Relaxed crystal structures

LaNb7O19 (P321), relaxed in r2SCAN+rVV10:
{"group": "P321", "cell": {"a": 6.237, "c": 20.069}, "sites": [["La", "2d", "1/3", "2/3", 0.1539], ["Nb", "2d", "1/3", "2/3", 0.8413], ["Nb", "3e", 0.6439, 0, 0], ["Nb", "3f", 0.3603, 0, 0.5], ["Nb", "6g", 0.0009, 0.3603, 0.3125], ["O", "2d", "1/3", "2/3", 0.0228], ["O", "2d", "1/3", "2/3", 0.2847], ["O", "2d", "1/3", "2/3", 0.5127], ["O", "2d", "1/3", "2/3", 0.6813], ["O", "3e", 0.244, 0, 0], ["O", "3f", 0.756, 0, 0.5], ["O", "6g", -0.0001, 0.7535, 0.6926], ["O", "6g", 0.0387, 0.4171, 0.4033], ["O", "6g", 0.0536, 0.4268, 0.7907], ["O", "6g", 0.0575, 0.6216, 0.9056]]}

La2ZnPtO6 (P21/c), relaxed in r2SCAN+rVV10:
{"group": "P2_1/c", "cell": {"a": 5.58, "b": 5.664, "c": 9.68, "beta": 125.22}, "sites": [["La", "4e", 0.26, 0.0477, 0.7495], ["Zn", "2a", 0, 0, 0], ["Pt", "2d", 0.5, 0, 0.5], ["O", "4e", 0.1659, 0.0189, 0.2522], ["O", "4e", 0.2551, 0.7048, 0.0457], ["O", "4e", 0.344, 0.2107, 0.0467]]}

NaLa(SO4)2 (P-1), relaxed in r2SCAN+rVV10:
{"group": "P-1", "cell": {"a": 6.423, "b": 6.705, "c": 7.034, "alpha": 87.7, "beta": 88.19, "gamma": 77.6}, "sites": [["Na", "2i", 0.0837, 0.2137, 0.151], ["La", "2i", 0.3778, 0.2717, 0.6768], ["S", "2i", 0.1231, 0.702, 0.3375], ["S", "2i", 0.3919, 0.8009, 0.8254], ["O", "2i", 0.015, 0.6216, 0.1838], ["O", "2i", 0.0386, 0.2381, 0.5092], ["O", "2i", 0.2212, 0.8725, 0.271], ["O", "2i", 0.2262, 0.9811, 0.8755], ["O", "2i", 0.3062, 0.5409, 0.4069], ["O", "2i", 0.2911, 0.628, 0.7968], ["O", "2i", 0.4415, 0.254, 0.0309], ["O", "2i", 0.5052, 0.135, 0.3548]]}

La2CoGaO6 (C2/m), relaxed in r2SCAN+rVV10:
{"group": "C2/m", "cell": {"a": 9.363, "b": 5.396, "c": 5.467, "beta": 125.55}, "sites": [["La", "4i", 0.2507, 0, 0.7537], ["Co", "2a", 0, 0, 0], ["Ga", "2d", 0, 0.5, 0.5], ["O", "4i", 0.2473, 0, 0.3085], ["O", "8j", 0.0327, 0.2474, 0.786]]}

La2CoGaO6 (R-3), relaxed in r2SCANh:
{"group": "R-3", "cell": {"a": 5.447, "c": 13.137}, "sites": [["La", "6c", 0, 0, 0.2495], ["Co", "3a", 0, 0, 0], ["Ga", "3b", 0, 0, 0.5], ["O", "18f", 0.0044, 0.4505, 0.7492]]}
